Relaxed structures from a DFT study of these cases:
- bis(dimethylamino)dimethylsilane adsorbed on bare Pt(111)
- the reaction SiMe2(NMe2)2 → C6H17N2Si* + H* (by C-H scission; SiMe2(NMe2)2 = bis(dimethylamino)dimethylsilane) on bare Pt(111)
- the reaction SiMe2(NMe2)2 → SiMe2(NMe2)* + NMe2* (SiMe2(NMe2)2 = bis(dimethylamino)dimethylsilane) on bare Pt(111)

They can include metastable forms and reference structures, such as a clean host or a free molecule. Learned potentials proposed many of the starting structures, and made any amorphous part.

A slab (C6H18N2Pt64Si), relaxed in r2SCAN+rVV10 with the first 32 atoms held:
91
Lattice="11.1024 0 0 -5.5512 9.615 0 0 0 27.5" pbc="T T F"
Pt 0 1.602 6
Pt 2.776 1.602 6
Pt 5.551 1.602 6
Pt 8.327 1.602 6
Pt -1.388 4.006 6
Pt 1.388 4.006 6
Pt 4.163 4.006 6
Pt 6.939 4.006 6
Pt -2.776 6.41 6
Pt 0 6.41 6
Pt 2.776 6.41 6
Pt 5.551 6.41 6
Pt -4.163 8.814 6
Pt -1.388 8.814 6
Pt 1.388 8.814 6
Pt 4.163 8.814 6
Pt 1.388 0.801 8.266
Pt 4.163 0.801 8.266
Pt 6.939 0.801 8.266
Pt 9.715 0.801 8.266
Pt 0 3.205 8.266
Pt 2.776 3.205 8.266
Pt 5.551 3.205 8.266
Pt 8.327 3.205 8.266
Pt -1.388 5.609 8.266
Pt 1.388 5.609 8.266
Pt 4.163 5.609 8.266
Pt 6.939 5.609 8.266
Pt -2.776 8.012 8.266
Pt 0 8.012 8.266
Pt 2.776 8.012 8.266
Pt 5.551 8.012 8.266
Pt 0.002 0.002 10.497
Pt -1.384 2.404 10.497
Pt 1.38 2.399 10.487
Pt 4.161 2.405 10.498
Pt 6.947 2.4 10.494
Pt -2.776 4.812 10.497
Pt -0.008 4.837 10.544
Pt 2.775 4.805 10.498
Pt 5.552 4.808 10.506
Pt -4.16 7.209 10.497
Pt 1.37 7.201 10.548
Pt 4.163 7.219 10.495
Pt -2.754 9.593 10.544
Pt -0.018 9.604 10.548
Pt 2.772 9.613 10.495
Pt -1.366 7.224 10.608
Pt -0.002 1.601 12.794
Pt 2.764 1.623 12.766
Pt 5.562 1.635 12.758
Pt 8.33 1.6 12.795
Pt -1.41 3.974 12.767
Pt 1.4 3.985 12.767
Pt 4.166 4.008 12.797
Pt 6.931 4.002 12.792
Pt -2.815 6.388 12.781
Pt 2.809 6.403 12.759
Pt 5.543 6.405 12.793
Pt -4.203 8.81 12.768
Pt 1.427 8.836 12.777
Pt 4.163 8.817 12.795
Pt 0 6.397 12.972
Pt -1.399 8.82 12.97
H -3.188 6.015 15.071
H 5.018 1.253 15.163
H 2.206 6.112 15.174
N 0.108 6.327 15.204
N -1.408 8.949 15.201
H 2.748 0.914 15.265
H 0.761 4.322 15.26
H -0.997 4.502 15.281
H -3.541 8.924 15.265
H 1.663 7.779 15.363
H 0.631 9.56 15.367
C 5.19 0.29 15.656
C -0.063 4.918 15.663
C 1.459 6.75 15.659
C -2.71 9.512 15.659
C -2.802 6.374 16.035
Si -1.211 7.314 15.956
H -3.579 6.994 16.488
H 5.131 0.43 16.74
H -2.66 5.502 16.679
H 1.548 6.638 16.745
H -0.041 4.868 16.76
H -2.749 9.546 16.756
C -0.702 7.614 17.736
H 0.228 8.165 17.862
H -0.596 6.656 18.251
H -1.491 8.164 18.255

A slab (C6H18N2Pt64Si), relaxed in r2SCAN+rVV10 with the first 32 atoms held:
91
Lattice="11.1024 0 0 -5.5512 9.615 0 0 0 27.5" pbc="T T F"
Pt 0 1.602 6
Pt 2.776 1.602 6
Pt 5.551 1.602 6
Pt 8.327 1.602 6
Pt -1.388 4.006 6
Pt 1.388 4.006 6
Pt 4.163 4.006 6
Pt 6.939 4.006 6
Pt -2.776 6.41 6
Pt 0 6.41 6
Pt 2.776 6.41 6
Pt 5.551 6.41 6
Pt -4.163 8.814 6
Pt -1.388 8.814 6
Pt 1.388 8.814 6
Pt 4.163 8.814 6
Pt 1.388 0.801 8.266
Pt 4.163 0.801 8.266
Pt 6.939 0.801 8.266
Pt 9.715 0.801 8.266
Pt 0 3.205 8.266
Pt 2.776 3.205 8.266
Pt 5.551 3.205 8.266
Pt 8.327 3.205 8.266
Pt -1.388 5.609 8.266
Pt 1.388 5.609 8.266
Pt 4.163 5.609 8.266
Pt 6.939 5.609 8.266
Pt -2.776 8.012 8.266
Pt 0 8.012 8.266
Pt 2.776 8.012 8.266
Pt 5.551 8.012 8.266
Pt 2.776 0 10.506
Pt 8.324 0.001 10.503
Pt 1.393 2.407 10.5
Pt 4.158 2.404 10.501
Pt 6.934 2.4 10.506
Pt 9.716 2.4 10.506
Pt -0.003 4.805 10.504
Pt 5.552 4.803 10.503
Pt 8.325 4.809 10.505
Pt -4.165 7.216 10.496
Pt -1.382 7.212 10.499
Pt 4.142 7.198 10.549
Pt -5.547 9.61 10.496
Pt -0.001 9.608 10.501
Pt 2.775 4.835 10.566
Pt 1.413 7.196 10.567
Pt -0.002 1.599 12.787
Pt 2.776 1.592 12.794
Pt 5.548 1.598 12.794
Pt 8.322 1.606 12.79
Pt -1.401 3.997 12.79
Pt 1.376 3.979 12.776
Pt 4.171 3.974 12.78
Pt 6.941 3.998 12.789
Pt -2.778 6.407 12.787
Pt -0.027 6.409 12.775
Pt 5.579 6.41 12.76
Pt -4.157 8.815 12.793
Pt -1.395 8.817 12.791
Pt 1.368 8.834 12.783
Pt 4.179 8.835 12.758
Pt 2.763 6.403 13.037
H 0.771 3.767 15.126
H -0.566 6.264 15.149
H 5.07 6.274 15.13
H 3.995 8.356 15.118
N 2.963 6.506 15.233
H 4.18 4.76 15.355
H 2.247 8.51 15.369
C 4.215 5.812 15.639
C 3.129 7.928 15.639
H 0.13 7.785 15.688
H 2.375 3.449 15.773
C 1.438 3.97 15.975
C 0.008 6.735 15.959
Si 1.58 5.797 16.261
H 4.359 5.912 16.72
H 3.311 7.986 16.717
H 0.975 3.515 16.855
H -0.612 6.681 16.859
N 2.014 6.031 17.912
H 3.007 4.188 18.102
H 1.118 7.925 18.067
C 2.802 5.089 18.68
C 1.713 7.233 18.661
H 3.765 5.519 18.989
H 2.627 7.757 18.974
H 2.27 4.791 19.594
H 1.146 6.994 19.571

A slab (C6H18N2Pt64Si), relaxed in r2SCAN+rVV10 with the first 32 atoms held:
91
Lattice="11.1024 0 0 -5.5512 9.615 0 0 0 27.5" pbc="T T F"
Pt 0 1.602 6
Pt 2.776 1.602 6
Pt 5.551 1.602 6
Pt 8.327 1.602 6
Pt -1.388 4.006 6
Pt 1.388 4.006 6
Pt 4.163 4.006 6
Pt 6.939 4.006 6
Pt -2.776 6.41 6
Pt 0 6.41 6
Pt 2.776 6.41 6
Pt 5.551 6.41 6
Pt -4.163 8.814 6
Pt -1.388 8.814 6
Pt 1.388 8.814 6
Pt 4.163 8.814 6
Pt 1.388 0.801 8.266
Pt 4.163 0.801 8.266
Pt 6.939 0.801 8.266
Pt 9.715 0.801 8.266
Pt 0 3.205 8.266
Pt 2.776 3.205 8.266
Pt 5.551 3.205 8.266
Pt 8.327 3.205 8.266
Pt -1.388 5.609 8.266
Pt 1.388 5.609 8.266
Pt 4.163 5.609 8.266
Pt 6.939 5.609 8.266
Pt -2.776 8.012 8.266
Pt 0 8.012 8.266
Pt 2.776 8.012 8.266
Pt 5.551 8.012 8.266
Pt 5.554 0.001 10.498
Pt 11.099 0.001 10.497
Pt -1.38 2.434 10.545
Pt 1.388 2.409 10.497
Pt 4.163 2.405 10.507
Pt 6.94 2.401 10.498
Pt -2.757 4.797 10.549
Pt 2.772 4.805 10.498
Pt 5.552 4.816 10.495
Pt -4.16 7.209 10.496
Pt -1.371 7.2 10.549
Pt 1.366 7.19 10.545
Pt 4.161 7.214 10.498
Pt -2.784 9.611 10.494
Pt 2.784 9.611 10.488
Pt -0.022 4.82 10.608
Pt 0.022 1.57 12.769
Pt 2.783 1.599 12.793
Pt 5.548 1.605 12.797
Pt 8.316 1.583 12.769
Pt 1.427 3.986 12.78
Pt 4.171 4.003 12.793
Pt 6.906 4 12.76
Pt -2.815 6.432 12.778
Pt 2.815 6.407 12.77
Pt 5.551 6.413 12.797
Pt -4.167 8.812 12.796
Pt -1.399 8.847 12.759
Pt 1.4 8.836 12.766
Pt 4.166 8.812 12.795
Pt -1.388 3.992 12.974
Pt 0.01 6.417 12.972
H 1.709 3.482 15.067
H 7.512 3.703 15.186
N -1.493 3.924 15.209
N 0.018 6.549 15.202
H -0.877 8.459 15.163
H 8.964 1.916 15.27
H -0.382 2.103 15.294
H 2.151 6.55 15.263
H 1.394 8.144 15.272
H -3.053 5.371 15.363
H -2.027 7.141 15.374
C -1.318 2.517 15.672
C 8.258 4.346 15.665
C 1.314 7.124 15.661
C -1.037 7.495 15.658
C 1.414 3.955 16.014
Si -0.17 4.911 15.953
H 2.241 4.592 16.328
H -0.975 7.639 16.742
H -1.342 2.47 16.769
H 1.303 3.162 16.759
H 8.173 4.24 16.752
H 1.353 7.154 16.758
C -0.666 5.208 17.737
H -1.596 5.757 17.872
H -0.766 4.25 18.253
H 0.126 5.759 18.25

A slab (C6H18N2Pt64Si), relaxed in r2SCAN+rVV10 with the first 32 atoms held:
91
Lattice="11.1024 0 0 -5.5512 9.615 0 0 0 27.5" pbc="T T F"
Pt 0 1.602 6
Pt 2.776 1.602 6
Pt 5.551 1.602 6
Pt 8.327 1.602 6
Pt -1.388 4.006 6
Pt 1.388 4.006 6
Pt 4.163 4.006 6
Pt 6.939 4.006 6
Pt -2.776 6.41 6
Pt 0 6.41 6
Pt 2.776 6.41 6
Pt 5.551 6.41 6
Pt -4.163 8.814 6
Pt -1.388 8.814 6
Pt 1.388 8.814 6
Pt 4.163 8.814 6
Pt 1.388 0.801 8.266
Pt 4.163 0.801 8.266
Pt 6.939 0.801 8.266
Pt 9.715 0.801 8.266
Pt 0 3.205 8.266
Pt 2.776 3.205 8.266
Pt 5.551 3.205 8.266
Pt 8.327 3.205 8.266
Pt -1.388 5.609 8.266
Pt 1.388 5.609 8.266
Pt 4.163 5.609 8.266
Pt 6.939 5.609 8.266
Pt -2.776 8.012 8.266
Pt 0 8.012 8.266
Pt 2.776 8.012 8.266
Pt 5.551 8.012 8.266
Pt 5.553 0.006 10.505
Pt 8.326 0 10.499
Pt 4.159 2.406 10.5
Pt 6.944 2.411 10.497
Pt 0.003 4.813 10.503
Pt 2.776 4.8 10.5
Pt 5.554 4.81 10.505
Pt 8.327 4.805 10.498
Pt -4.166 7.215 10.503
Pt -1.388 7.209 10.506
Pt 1.392 7.211 10.508
Pt 4.171 7.21 10.497
Pt -2.772 9.613 10.504
Pt 0.005 0.027 10.558
Pt -1.364 2.392 10.556
Pt 1.361 2.39 10.572
Pt 2.811 1.609 12.777
Pt 5.559 1.606 12.789
Pt 8.309 1.604 12.768
Pt -1.393 4.037 12.761
Pt 1.402 4.035 12.783
Pt 4.178 4.013 12.785
Pt 6.944 4.01 12.791
Pt -2.772 6.416 12.793
Pt 0.007 6.421 12.797
Pt 2.781 6.41 12.789
Pt 5.558 6.405 12.795
Pt -4.149 8.791 12.783
Pt -1.374 8.811 12.783
Pt 1.388 8.813 12.79
Pt 4.156 8.791 12.755
Pt 0.032 1.608 13.045
H 9.321 0.2 15.147
H 9.039 2.513 15.148
H 3.215 0.537 15.152
N -0.166 1.571 15.237
H 2.981 3.316 15.242
H -0.704 3.629 15.38
H 5.362 9.058 15.36
C 10.291 0.29 15.645
H 1.491 4.182 15.561
C -1.103 2.652 15.654
H -3.517 8.989 15.72
C 2.522 0.318 15.973
C 2.161 3.416 15.96
Si 1.386 1.756 16.259
H 10.126 0.29 16.728
H -1.267 2.601 16.735
H 3.123 0.164 16.874
H 2.587 3.79 16.895
N 0.896 1.702 17.912
H 0.575 3.772 18.079
H -4.457 9.232 18.092
C 0.762 0.477 18.672
C 0.463 2.861 18.665
H 10.823 0.297 18.976
H -0.591 2.781 18.966
H 1.365 0.52 19.589
H 1.057 2.972 19.582

A slab (C6H18N2Pt64Si), relaxed in r2SCAN+rVV10 with the first 32 atoms held:
91
Lattice="11.1024 0 0 -5.5512 9.615 0 0 0 27.5" pbc="T T F"
Pt 0 1.602 6
Pt 2.776 1.602 6
Pt 5.551 1.602 6
Pt 8.327 1.602 6
Pt -1.388 4.006 6
Pt 1.388 4.006 6
Pt 4.163 4.006 6
Pt 6.939 4.006 6
Pt -2.776 6.41 6
Pt 0 6.41 6
Pt 2.776 6.41 6
Pt 5.551 6.41 6
Pt -4.163 8.814 6
Pt -1.388 8.814 6
Pt 1.388 8.814 6
Pt 4.163 8.814 6
Pt 1.388 0.801 8.266
Pt 4.163 0.801 8.266
Pt 6.939 0.801 8.266
Pt 9.715 0.801 8.266
Pt 0 3.205 8.266
Pt 2.776 3.205 8.266
Pt 5.551 3.205 8.266
Pt 8.327 3.205 8.266
Pt -1.388 5.609 8.266
Pt 1.388 5.609 8.266
Pt 4.163 5.609 8.266
Pt 6.939 5.609 8.266
Pt -2.776 8.012 8.266
Pt 0 8.012 8.266
Pt 2.776 8.012 8.266
Pt 5.551 8.012 8.266
Pt 5.549 -0.001 10.5
Pt -1.387 2.406 10.496
Pt 1.383 2.435 10.542
Pt 4.163 2.4 10.5
Pt 6.941 2.404 10.505
Pt -2.772 4.806 10.496
Pt 2.759 4.797 10.549
Pt 5.553 4.814 10.496
Pt -4.162 7.216 10.496
Pt -1.363 7.19 10.541
Pt 4.157 7.207 10.495
Pt -5.546 9.613 10.496
Pt -2.783 9.61 10.487
Pt 2.782 9.612 10.497
Pt 0.022 4.819 10.611
Pt 1.37 7.201 10.551
Pt -0.016 1.57 12.761
Pt 2.785 1.578 12.768
Pt 5.555 1.603 12.791
Pt 8.322 1.6 12.795
Pt -1.425 3.983 12.781
Pt 4.2 4.005 12.765
Pt 6.937 4.001 12.794
Pt -2.81 6.411 12.76
Pt 2.812 6.43 12.779
Pt 5.556 6.412 12.793
Pt -4.166 8.811 12.8
Pt -1.403 8.831 12.767
Pt 1.407 8.843 12.77
Pt 4.169 8.815 12.794
Pt 1.392 3.994 12.973
Pt -0.006 6.419 12.973
H 3.335 6.58 15.061
H 0.583 1.951 15.183
N 1.43 3.882 15.207
N -0.1 6.497 15.204
H -2.202 6.677 15.164
H 2.855 2.327 15.259
H 3.563 3.947 15.267
H 0.972 8.341 15.263
H -0.788 8.489 15.272
H -0.597 3.244 15.391
H -1.634 5.023 15.38
C 0.401 2.913 15.673
C 2.745 3.34 15.657
C -1.447 6.058 15.661
C 0.053 7.908 15.661
Si 1.225 5.518 15.956
C 2.831 6.434 16.027
H 2.679 7.421 16.468
H 3.517 5.884 16.677
H -1.541 6.186 16.745
H 0.47 2.779 16.758
H 2.787 3.302 16.755
H 0.049 7.958 16.758
C 0.719 5.226 17.737
H -0.222 4.693 17.866
H 1.498 4.656 18.249
H 0.637 6.183 18.258

A slab (C6H18N2Pt64Si), relaxed in r2SCAN+rVV10 with the first 32 atoms held:
91
Lattice="11.1024 0 0 -5.5512 9.615 0 0 0 27.5" pbc="T T F"
Pt 0 1.602 6
Pt 2.776 1.602 6
Pt 5.551 1.602 6
Pt 8.327 1.602 6
Pt -1.388 4.006 6
Pt 1.388 4.006 6
Pt 4.163 4.006 6
Pt 6.939 4.006 6
Pt -2.776 6.41 6
Pt 0 6.41 6
Pt 2.776 6.41 6
Pt 5.551 6.41 6
Pt -4.163 8.814 6
Pt -1.388 8.814 6
Pt 1.388 8.814 6
Pt 4.163 8.814 6
Pt 1.388 0.801 8.266
Pt 4.163 0.801 8.266
Pt 6.939 0.801 8.266
Pt 9.715 0.801 8.266
Pt 0 3.205 8.266
Pt 2.776 3.205 8.266
Pt 5.551 3.205 8.266
Pt 8.327 3.205 8.266
Pt -1.388 5.609 8.266
Pt 1.388 5.609 8.266
Pt 4.163 5.609 8.266
Pt 6.939 5.609 8.266
Pt -2.776 8.012 8.266
Pt 0 8.012 8.266
Pt 2.776 8.012 8.266
Pt 5.551 8.012 8.266
Pt -1.389 2.409 10.488
Pt 1.379 2.401 10.48
Pt 4.166 2.407 10.511
Pt 6.945 2.406 10.502
Pt -2.782 4.829 10.537
Pt -0.007 4.835 10.534
Pt 2.787 4.802 10.504
Pt 5.554 4.806 10.518
Pt -4.137 7.2 10.532
Pt 1.361 7.202 10.54
Pt 4.166 7.217 10.487
Pt -5.548 9.611 10.491
Pt -2.755 9.595 10.538
Pt -0.022 9.608 10.548
Pt 2.771 9.612 10.488
Pt -1.384 7.213 10.643
Pt -0.005 1.602 12.789
Pt 2.742 1.616 12.758
Pt 5.563 1.592 12.795
Pt 8.35 1.584 12.789
Pt -1.399 3.961 12.758
Pt 1.396 3.986 12.76
Pt 4.126 4.032 12.842
Pt 6.966 4.008 12.818
Pt 2.799 6.412 12.764
Pt 5.528 6.436 12.778
Pt -4.215 8.825 12.764
Pt 1.429 8.834 12.776
Pt 4.156 8.816 12.797
Pt -2.822 6.392 12.962
Pt 0.016 6.396 12.956
Pt -1.397 8.833 12.961
H 5.535 3.236 13.695
C -2.905 6.33 15.023
H 2.775 0.929 15.249
H 0.819 4.338 15.234
N 0.072 6.309 15.158
N -1.44 8.914 15.171
H -0.943 4.43 15.28
H -2.959 5.286 15.344
H 1.573 7.815 15.287
H -3.575 8.971 15.283
H 0.612 9.47 15.306
H 5.016 1.177 15.437
H 2.158 6.163 15.383
H -3.834 6.806 15.352
C -0.026 4.901 15.64
C -2.711 9.527 15.65
C 5.202 0.14 15.725
C 1.353 6.833 15.697
Si -1.426 7.18 15.691
H 0.015 4.876 16.735
H -2.719 9.57 16.745
H 5.219 0.067 16.819
H 1.319 6.868 16.792
C -1.401 7.183 17.567
H -1.438 6.157 17.939
H -2.293 7.684 17.949
H -0.531 7.667 18.013

A slab (C6H18N2Pt64Si), relaxed in r2SCAN+rVV10 with the first 32 atoms held:
91
Lattice="11.1024 0 0 -5.5512 9.615 0 0 0 27.5" pbc="T T F"
Pt 0 1.602 6
Pt 2.776 1.602 6
Pt 5.551 1.602 6
Pt 8.327 1.602 6
Pt -1.388 4.006 6
Pt 1.388 4.006 6
Pt 4.163 4.006 6
Pt 6.939 4.006 6
Pt -2.776 6.41 6
Pt 0 6.41 6
Pt 2.776 6.41 6
Pt 5.551 6.41 6
Pt -4.163 8.814 6
Pt -1.388 8.814 6
Pt 1.388 8.814 6
Pt 4.163 8.814 6
Pt 1.388 0.801 8.266
Pt 4.163 0.801 8.266
Pt 6.939 0.801 8.266
Pt 9.715 0.801 8.266
Pt 0 3.205 8.266
Pt 2.776 3.205 8.266
Pt 5.551 3.205 8.266
Pt 8.327 3.205 8.266
Pt -1.388 5.609 8.266
Pt 1.388 5.609 8.266
Pt 4.163 5.609 8.266
Pt 6.939 5.609 8.266
Pt -2.776 8.012 8.266
Pt 0 8.012 8.266
Pt 2.776 8.012 8.266
Pt 5.551 8.012 8.266
Pt 0.016 0.033 10.49
Pt 8.323 0.045 10.485
Pt 1.389 2.424 10.5
Pt 4.16 2.405 10.473
Pt 6.932 2.431 10.497
Pt -1.391 2.46 10.53
Pt -0.017 4.835 10.519
Pt 2.772 4.844 10.507
Pt 5.56 4.841 10.517
Pt -1.418 7.224 10.538
Pt 4.188 7.24 10.512
Pt -2.791 9.611 10.501
Pt -0.002 9.612 10.486
Pt -2.768 4.843 10.554
Pt 1.445 7.216 10.567
Pt 6.921 7.178 10.724
Pt 4.163 3.971 12.69
Pt 4.16 8.983 12.716
Pt 5.555 1.648 12.787
Pt 0 1.693 12.808
Pt 2.762 1.653 12.793
Pt 8.316 1.689 12.792
Pt 1.394 4.061 12.762
Pt 6.919 4.052 12.786
Pt 0.019 6.495 12.763
Pt -1.392 8.903 12.775
Pt 1.362 8.918 12.795
Pt -1.382 4.077 12.916
Pt 2.759 6.528 12.906
Pt -4.163 8.939 12.851
Pt -2.812 6.503 13.033
Pt 5.494 6.536 12.97
N 4.053 6.45 14.549
H 4.134 4.333 14.821
H 4.07 8.552 14.904
Si -1.579 4.633 15.107
N -2.457 6.274 15.153
H -0.698 7.461 15.218
C 3.965 5.255 15.399
H 6.742 5.434 15.472
C 3.954 7.608 15.451
H -2.205 8.331 15.542
H 0.671 5.619 15.578
H 7.515 3.231 15.667
H 6.84 7.191 15.699
C -1.668 7.394 15.71
H 2.973 5.196 15.855
C 7.354 6.242 15.864
H 2.973 7.608 15.94
H 0.576 3.905 15.975
C 0.037 4.856 16.032
H 9.04 2.465 16.076
C 8.5 3.416 16.098
H 4.719 5.309 16.193
H 4.736 7.547 16.216
H -1.528 7.242 16.787
H 7.524 6.098 16.938
H 8.392 3.726 17.143
H -0.132 5.098 17.087
